Relaxed structures: amorphous Ta50Ti30La20 oxide

A learned potential made each cell by melting and quenching, and DFT then relaxed it at 0 K.

A cell of the glass, with its volume free (La6O69Ta16Ti10), relaxed in r2SCAN+rVV10:
101
Lattice="11.0577 0 0 0 11.0577 0 0 0 11.0577" pbc="T T T"
O 4.706 2.737 0.084
O 10.723 4.931 0.238
O 2.641 1.047 0.342
O 9.683 8.83 0.286
O 7.703 1.77 0.629
La 7.002 5.098 0.601
O 0.098 1.517 0.965
Ta 1.167 11.038 0.953
O 4.04 7.949 1.126
O 5.239 0.023 1.173
Ta 5.476 9.086 1.152
Ta 4.137 1.543 1.436
O 6.716 7.601 1.434
Ti 2.14 7.474 1.461
O 7.522 9.976 1.528
Ta 8.569 8.174 1.637
O 8.927 6.301 1.65
O 2.019 9.362 1.748
Ti 10.622 5.411 1.896
Ta 7.362 0.738 2.172
O 1.159 3.883 2.175
O 0.547 6.889 2.308
O 3.001 5.964 2.378
O 5.531 5.3 2.462
O 5.833 1.901 2.639
O 3.801 3.113 2.611
O 7.487 3.911 2.721
O 0.317 10.769 2.705
O 2.96 0.591 2.972
O 8.731 1.44 3.183
O 5.074 9.283 3.165
O 9.971 4.292 3.311
Ta 2.507 4.451 3.343
La 10.956 2.026 3.422
O 8.928 8.504 3.407
Ta 5.636 3.703 3.483
Ti 1.706 9.782 3.619
La 4.752 6.985 3.956
O 6.927 10.978 3.987
O 2.44 8.034 4.071
Ti 8.409 4.414 4.294
O 7.774 6.102 4.419
O 4.221 4.624 4.568
O 0.274 9.013 4.566
O 2.045 2.818 4.652
O 1.603 5.469 4.729
Ti 2.982 1.224 4.846
Ti 5.675 9.996 4.786
O 1.508 0.046 5.02
O 6.752 3.461 5.014
O 6.562 8.4 5.1
O 4.856 1.162 5.181
Ta 8.441 7.778 5.203
O 10.245 6.88 5.305
Ta 1.023 7.232 5.356
O 10.185 0.866 5.529
O 3.905 9.947 5.604
La 7.82 1.362 5.681
O 9.252 3.527 5.8
O 9.21 9.422 5.968
Ta 10.907 10.31 6.068
O 4.034 7.29 6.456
O 1.535 8.913 6.658
O 6.356 10.609 6.743
O 2.917 1.364 6.756
La 2.215 4.071 6.922
O 8.074 7.061 6.944
Ti 3.336 8.904 7.014
Ti 4.582 0.715 7.073
O 1.308 6.448 7.07
O 4.487 4.772 7.626
Ti 9.689 3.405 7.652
O 8.394 1.983 7.805
O 0.351 3.019 7.772
O 5.266 2.134 7.945
O 10.782 10.416 7.943
O 9.592 5.191 8.16
O 5.972 7.761 8.212
O 4.34 10.144 8.156
Ta 4.613 6.554 8.397
Ta 8.916 6.865 8.6
Ta 6.417 9.743 8.619
O 3.123 7.654 8.785
O 8.285 9.073 8.815
O 10.608 7.752 8.966
O 3.005 3.071 9.147
Ti 1.34 6.869 9.056
O 1.614 5.189 9.203
O 6.809 0.36 9.303
Ta 4.797 3.499 9.252
Ta 10.032 9.783 9.619
O 9.569 3.005 9.715
O 6.788 3.397 9.741
Ta 8.04 1.895 9.765
O 4.988 5.448 9.958
O 7.879 6.516 10.042
O 9.266 0.305 10.07
O 5.738 9.22 10.344
La 0.806 3.195 10.374
O 0.706 10.192 10.431
O 1.595 7.288 10.873

A cell of the glass, with its volume free (La6O67Ta16Ti9), relaxed in r2SCAN+rVV10:
98
Lattice="10.8388 0 0 0 10.8388 0 0 0 10.8388" pbc="T T T"
Ta 5.606 7.183 0.096
O 7.985 4.392 0.179
La 10.669 8.889 0.185
O 6.041 2.683 0.707
O 3.581 7.003 0.929
O 3.92 0.146 1.043
O 10.132 0.154 1.072
O 0.62 2.877 1.15
O 5.7 5.533 1.142
O 6.912 8.138 1.18
O 3.253 2.757 1.353
Ta 3.34 9.043 1.487
O 6.611 0.377 1.746
Ta 1.044 0.93 1.822
Ta 4.746 1.688 1.822
O 10.02 5.31 1.838
O 1.594 9.922 1.803
Ta 8.585 0.979 1.855
O 8.563 2.906 2.013
Ta 6.944 4.178 2.032
O 9.989 8.199 2.234
La 3.311 5.021 2.401
Ti 6.689 9.389 2.481
O 4.91 9.141 2.687
O 5.177 3.638 2.784
Ta 10.498 3.658 2.779
O 7.676 5.594 2.913
O 10.383 1.608 2.995
O 2.699 7.966 3.001
Ta 8.984 7.03 3.216
O 8.373 10.487 3.185
O 2.175 1.142 3.307
O 1.324 4.181 3.409
O 4.836 1.172 3.649
O 7.522 8.188 3.729
O 7.194 3.202 3.942
O 9.692 3.855 4.426
O 3.004 5.966 4.626
Ti 5.423 3.428 4.761
Ta 3.084 7.841 4.85
Ta 3.292 0.922 4.934
O 3.619 3.008 4.859
O 9.686 7.212 4.855
O 3.192 9.876 4.984
O 5.547 5.117 5.067
La 8.735 9.567 5.36
Ti 8.345 3.02 5.45
O 7.989 1.207 5.638
O 6.3 10.082 5.565
La 1.879 4.197 5.849
O 1.448 7.92 5.76
O 1.784 1.492 6.008
O 4.626 7.683 6.058
O 10.8 10.23 6.334
O 6.346 2.854 6.357
O 4.499 1.001 6.493
O 10.108 2.479 6.629
O 8.361 4.49 6.588
Ta 6.398 0.903 6.831
Ti 5.875 8.821 6.779
La 6.31 5.553 7.136
O 7.433 7.815 7.119
Ta 0.35 1.11 7.296
O 0.374 5.068 7.271
Ta 0.916 8.77 7.375
O 3.744 4.518 7.462
O 7.859 10.487 7.502
Ti 9.788 4.307 7.888
O 5.292 9.886 8.043
O 1.784 10.286 8.097
O 10.197 8.235 8.249
O 2.073 7.492 8.307
O 1.22 2.343 8.488
O 8.66 2.902 8.746
O 10.143 0.407 8.806
O 6.486 1.343 8.765
O 8.987 5.747 8.778
O 5.965 4.078 9.048
Ti 8.447 7.586 8.952
Ti 4.104 4.269 9.129
Ti 8.393 0.152 9.165
La 3.693 0.083 9.365
O 6.692 7.035 9.419
O 3.512 2.537 9.541
O 4.299 6.261 9.467
O 10.776 4.089 9.835
O 8.403 9.343 9.843
Ta 7.259 2.918 9.903
Ta 2.46 6.838 10.034
Ta 1.618 2.943 10.26
O 2.546 4.733 10.352
O 2.255 8.733 10.577
Ti 9.818 5.457 10.739
O 0.696 6.509 10.667
O 9.065 7.129 10.702
O 1.662 1.038 10.77
O 8.146 1.285 10.755
O 4.731 8.89 10.758

A cell of the glass, with its volume free (La7O66Ta15Ti9), relaxed in r2SCAN+rVV10:
97
Lattice="10.8461 0 0 0 10.8461 0 0 0 10.8461" pbc="T T T"
O 6.466 6.556 0.036
Ta 1.795 0.42 0.058
O 8.237 2.036 0.302
Ti 8.473 6.792 0.479
O 10.562 6.974 0.521
O 10.469 3.273 0.639
O 3.776 0.411 0.733
O 8.633 5.005 0.725
O 4.429 3.182 0.87
O 4.281 8.644 0.921
O 1.181 9.708 1.039
O 3.729 5.825 1.136
O 6.533 0.375 1.278
Ta 5.191 7.036 1.356
O 2.018 3.999 1.466
O 9.385 9.07 1.553
Ta 5.02 10.233 1.792
O 6.506 8.756 2.003
O 1.801 1.52 2.066
Ti 0.386 8.376 2.069
Ti 3.569 2.444 2.237
O 8.117 6.819 2.248
Ta 0.401 3.093 2.261
O 6.76 3.856 2.447
O 1.646 7.069 2.36
O 10.298 1.183 2.589
Ti 8.128 4.906 2.672
Ti 2.536 5.5 2.707
La 7.883 1.694 2.799
O 4.863 1.341 3.067
O 5.38 6.586 3.134
Ta 8.161 8.78 3.091
O 9.505 3.7 3.191
O 3.574 3.787 3.396
O 0.86 4.763 3.442
O 1.072 9.455 3.636
O 4.47 9.791 3.558
O 9.979 8.064 3.724
O 8.029 10.464 3.745
Ta 0.765 0.561 3.9
O 0.776 2.462 4.332
O 7.635 5.349 4.396
O 3.293 6.055 4.481
O 2.548 0.582 4.673
La 5.529 4.274 4.707
O 7.329 8.025 4.681
Ti 4.312 0.561 4.771
O 7.321 2.523 4.896
La 4.933 8.007 5.068
Ta 10.777 4.123 5.166
Ta 0.224 8.656 5.374
O 10.652 10.8 5.402
O 1.183 7.13 5.518
O 9.69 5.562 5.592
O 4.558 2.173 5.696
Ta 8.056 6.62 5.837
O 9.774 2.782 6.117
Ti 2.599 5.862 6.129
O 4.97 10.262 6.065
O 6.103 6.274 6.158
O 9.414 8.167 6.218
O 1.275 4.571 6.353
Ta 7.895 2.423 6.673
O 3.928 4.593 6.722
O 1.408 9.38 6.885
O 7.325 0.697 6.969
O 3.332 7.325 7.051
O 6.566 3.628 7.177
O 2.224 2.117 7.427
Ta 3.921 2.716 7.447
O 7.088 8.798 7.514
O 8.121 6.383 7.724
La 0.265 0.842 7.758
Ta 6.025 10.308 7.858
O 4.908 1.259 8.232
Ti 8.927 8.311 8.199
Ta 2.675 8.792 8.27
O 10.627 7.399 8.4
O 9.558 9.99 8.413
O 9.041 2.367 8.506
La 5.966 5.614 8.455
O 4.487 9.242 8.514
O 4.336 3.738 9.161
O 2.166 10.476 9.218
O 10.109 4.946 9.409
O 6.749 10.735 9.53
O 1.958 5.103 9.627
O 2.089 7.691 9.603
O 7.197 4.017 9.697
Ta 0.498 6.354 9.738
O 8.436 8.11 9.971
Ta 8.959 3.493 10.08
O 0.079 0.832 10.25
La 5.896 2.026 10.31
O 2.294 2.274 10.309
Ti 2.973 3.9 10.536
La 8.839 10.556 10.627

A cell of the glass, with its volume free (La6O69Ta16Ti10), relaxed in r2SCAN+rVV10:
101
Lattice="10.8672 0 0 0 10.8672 0 0 0 10.8672" pbc="T T T"
Ti 0.81 3.418 0.037
Ti 3.075 10.353 0.009
O 2.706 3.455 0.086
O 8.839 2.143 0.194
O 1.001 5.414 0.202
O 4.082 8.697 0.211
O 8.237 7.052 0.432
O 5.387 3.003 0.577
La 2.323 7.197 0.598
Ti 6.729 10.615 0.657
O 10.79 7.672 0.751
Ta 3.746 2.281 1.033
O 2.283 0.921 1.307
O 9.48 4.971 1.286
O 4.798 0.132 1.375
O 10.513 0.001 1.475
O 0.428 3.005 1.623
Ta 7.561 5.524 1.589
O 6.345 8.892 1.63
O 7.408 3.64 1.839
O 7.68 0.301 1.934
O 5.708 6.039 1.866
O 2.575 9.514 1.951
La 9.01 8.729 2.222
Ta 4.604 9.299 2.392
La 9.277 2.13 2.511
Ta 1.253 0.006 2.737
O 3.553 2.852 2.846
O 3.795 7.543 2.884
O 8.142 6.388 3.17
Ti 4.857 6.038 3.594
O 0.52 9.3 3.658
O 7.178 1.991 3.837
O 0.242 6.086 3.81
O 0.255 1.317 3.884
O 2.565 0.305 4.072
O 5.513 4.31 4.147
O 3.19 5.315 4.053
O 4.923 10.01 4.06
O 8.905 10.333 4.068
O 8.932 4.048 4.198
Ti 7.166 3.557 4.528
Ta 3.536 3.464 4.669
Ta 9.512 5.864 4.724
La 1.956 7.363 4.692
O 9.385 7.826 4.706
O 1.731 3.132 5.141
O 4.511 1.832 5.151
O 5.206 6.807 5.16
La 6.902 0.186 5.279
Ta 10.005 9.508 5.353
O 6.92 8.716 5.578
Ta 3.454 0.306 5.736
Ta 0.471 1.734 5.828
O 9.269 1.49 5.907
O 7.726 5.902 5.923
O 2.972 9.265 6.127
O 0.456 10.744 6.085
O 7.098 2.905 6.276
O 10.378 5.376 6.373
O 0.379 8.158 6.442
O 4.129 4.091 6.549
Ta 6.557 7.257 6.524
O 2.27 1.284 6.756
O 8.869 9.761 6.815
O 2.881 6.701 6.871
O 4.971 10.827 6.927
O 10.571 2.835 7.364
Ti 8.728 1.958 7.607
Ti 6.068 3.649 7.6
O 7.198 0.522 7.812
O 5.043 7.893 7.779
Ti 3.372 8.567 7.757
Ta 3.503 5.35 7.938
Ti 0 4.614 7.993
O 5.671 5.413 7.993
O 1.801 4.54 8.245
Ti 0.256 8.04 8.219
O 7.613 7.964 8.231
O 5.077 2.38 8.341
Ta 8.129 9.806 8.65
O 9.429 0.728 8.735
O 7.609 3.169 8.696
Ta 5.207 0.475 8.801
O 10.336 6.488 8.805
O 1.92 8.007 8.891
O 3.648 10.02 8.909
O 10.15 9.337 9.047
O 6.251 9.743 9.518
O 10.206 4.224 9.675
O 3.774 6.102 9.67
La 5.93 7.194 10.027
O 0.555 1.683 10.088
O 3.868 1.081 10.173
O 6.511 1.18 10.244
Ta 10.52 0.114 10.36
O 1.327 10.027 10.435
O 7.107 4.95 10.512
O 8.511 10.049 10.631
Ta 7.224 3.004 10.731
Ta 10.075 6.101 10.802

A cell of the glass, with its volume free (La6O67Ta16Ti9), relaxed in r2SCAN+rVV10:
98
Lattice="11.0119 0 0 0 11.0119 0 0 0 11.0119" pbc="T T T"
O 2.603 9.727 0.109
O 9.839 3.335 0.405
Ti 0.521 3.957 0.538
O 6.83 2.95 0.553
Ti 7.928 9.271 0.912
Ta 5.588 1.205 0.956
O 7.363 0.226 1.105
O 2.325 4.728 1.058
O 7.665 7.321 1.406
O 0.741 8.328 1.526
O 10.028 0.98 1.806
O 0.046 5.566 1.767
Ta 1.761 6.484 1.843
O 3.532 7.477 1.93
O 4.704 0.099 2.072
Ti 6.69 3.668 2.176
O 5.056 2.748 2.309
O 8.267 4.785 2.419
O 8.925 9.653 2.397
La 2.827 9.902 2.478
O 5.778 5.426 2.56
O 2.219 1.348 2.673
O 0.171 3.225 2.688
Ta 8.299 0.538 2.914
O 7.614 2.304 3.046
Ti 0.528 1.224 3.221
Ti 4.483 6.654 3.238
Ta 10.031 4.626 3.262
Ta 7.514 6.623 3.315
O 2.889 5.404 3.358
O 9.488 6.519 3.549
O 5.872 7.831 3.511
O 0.806 10.412 3.467
O 1.293 7.256 3.661
O 6.831 10.738 3.784
La 3.314 2.983 4.021
La 10.392 8.662 4.108
O 9.532 0.545 4.353
O 8.028 8.137 4.504
O 0.333 5.156 4.799
O 7.159 5.505 4.824
O 3.609 7.308 4.801
O 9.159 3.965 4.909
Ti 6.709 9.349 4.948
O 0.663 1.806 4.955
Ti 2.073 6.16 5.074
O 5.225 3.907 5.439
O 3.472 1.53 5.832
O 5.092 9.145 5.772
O 2.843 4.621 5.905
O 7.036 2.034 5.958
Ta 7.202 3.905 5.958
Ta 10.471 0.687 6.109
Ta 10.098 5.218 6.349
O 10.499 9.841 6.273
O 7.603 10.088 6.326
O 9.657 6.975 6.489
O 2.564 9.694 6.455
Ta 3.803 8.153 6.712
O 2.041 7.071 6.777
Ta 2.632 0.457 7.049
O 4.77 6.493 6.993
Ta 4.42 4.647 7.075
O 9.117 1.227 7.184
O 8.753 4.22 7.281
Ti 7.228 0.754 7.35
O 0.869 0.968 7.4
O 6.361 4.507 7.555
O 0.466 5.094 7.567
O 5.443 0.072 7.757
La 9.228 8.79 8.066
O 4.212 3.264 8.421
O 4.336 8.727 8.465
O 6.665 2.018 8.688
O 3.127 5.544 8.749
O 6.973 7.908 8.722
O 3.206 0.695 8.772
O 7.636 10.422 8.815
Ta 1.387 6.215 8.887
Ti 4.856 1.554 9.013
O 0.564 8.027 8.984
Ta 5.936 9.605 9.16
La 8.205 3.685 9.613
O 9.281 1.575 9.676
O 8.811 6.079 9.75
O 0.552 4.947 10.009
O 5.413 0.101 10.323
Ta 7.368 6.973 10.404
O 6.218 5.524 10.497
O 0.006 10.495 10.54
O 8.928 8.698 10.606
La 4.121 4.48 10.667
O 4.408 2.206 10.773
O 1.905 6.963 10.807
Ta 1.055 8.886 10.761
O 1.113 2.287 10.933
O 6.288 8.811 10.948
Ta 10.499 1.313 10.965

A cell of the glass, with its volume free (La7O68Ta15Ti10), relaxed in r2SCAN+rVV10:
100
Lattice="10.9757 0 0 0 10.9757 0 0 0 10.9757" pbc="T T T"
O 4.445 4.477 0.015
Ta 1.036 4.066 0.105
O 2.984 8.935 0.108
O 0.568 0.397 0.163
O 5.634 9.266 0.337
O 2.496 2.911 0.416
O 6.863 5.555 0.412
La 7.746 7.864 0.472
O 7.89 10.489 0.875
O 5.035 1.898 1.031
Ti 1.314 8.343 1.068
Ta 8.208 4.438 1.182
Ta 6.033 0.213 1.281
O 0.082 2.592 1.526
Ta 5.218 5.184 1.532
Ta 4.266 8.618 1.531
O 2.865 7.131 1.641
O 8.983 6.096 1.706
O 5.452 7.089 1.79
O 0.871 4.806 1.896
O 4.233 10.565 1.906
Ta 0.556 0.81 2.048
O 1.429 9.856 2.145
O 9.082 8.607 2.314
O 6.513 4.032 2.358
O 0.525 7.225 2.355
O 7.059 1.27 2.673
O 8.946 3.497 2.744
Ti 8.329 10.191 2.682
O 9.981 0.142 2.844
O 2.322 1.19 2.783
O 3.766 4.908 2.781
Ti 2.089 5.94 2.892
O 6.496 9.848 2.888
Ti 9.795 7.032 3.23
Ta 10.907 3.682 3.324
O 3.823 8.762 3.585
Ta 2.841 10.498 3.681
O 0.262 1.941 3.909
Ti 7.32 2.66 3.927
O 10.23 5.405 4
O 1.609 4.381 4.163
O 8.103 7.158 4.315
La 3.455 2.857 4.424
O 2.201 6.948 4.383
O 4.077 0.466 4.653
O 5.316 6.591 4.774
O 10.452 7.879 4.838
O 8.494 10.024 4.786
O 7.292 4.4 4.901
O 1.482 10.293 4.893
O 5.943 2.16 5.149
O 8.592 2.174 5.092
Ta 3.859 7.561 5.329
Ti 7.075 6.132 5.485
La 10.456 0.374 5.564
La 6.128 10.594 5.604
Ti 8.918 8.493 5.666
O 10.588 3.64 5.807
O 1.885 2.192 6.095
La 0.609 6.076 6.069
Ti 8.619 3.851 6.307
O 4.484 8.984 6.386
O 4.219 3.75 6.457
O 8.729 5.656 6.491
O 7.271 8.073 6.486
O 2.984 6.698 6.745
O 9.949 9.315 7.029
Ta 5.477 2.583 7.196
O 6.032 5.877 7.185
Ta 0.693 2.94 7.257
O 7.827 0.36 7.446
O 5.038 0.765 7.384
O 7.236 3.217 7.412
O 1.596 4.484 7.699
O 0.264 1.082 7.823
O 9.63 3.459 7.986
O 0.13 7.139 8.145
Ta 6.486 7.418 8.206
La 3.711 5.327 8.521
O 6.432 9.381 8.612
Ta 10.721 8.758 8.823
O 1.307 9.89 8.823
O 4.76 3.058 8.945
La 4.171 9.848 9.045
O 4.801 7.398 9.102
Ta 7.718 10.791 9.175
O 7.808 6.907 9.321
Ti 1.208 0.699 9.482
O 8.957 9.331 9.523
O 2.996 1.021 9.646
O 0.501 2.728 9.631
Ta 9.385 2.863 9.724
O 9.165 1.038 9.786
O 6.194 0.528 10.197
O 1.861 5.411 10.24
Ti 4.092 2.498 10.62
O 7.797 3.168 10.702
O 0.1 8.303 10.727
O 9.949 4.329 10.957
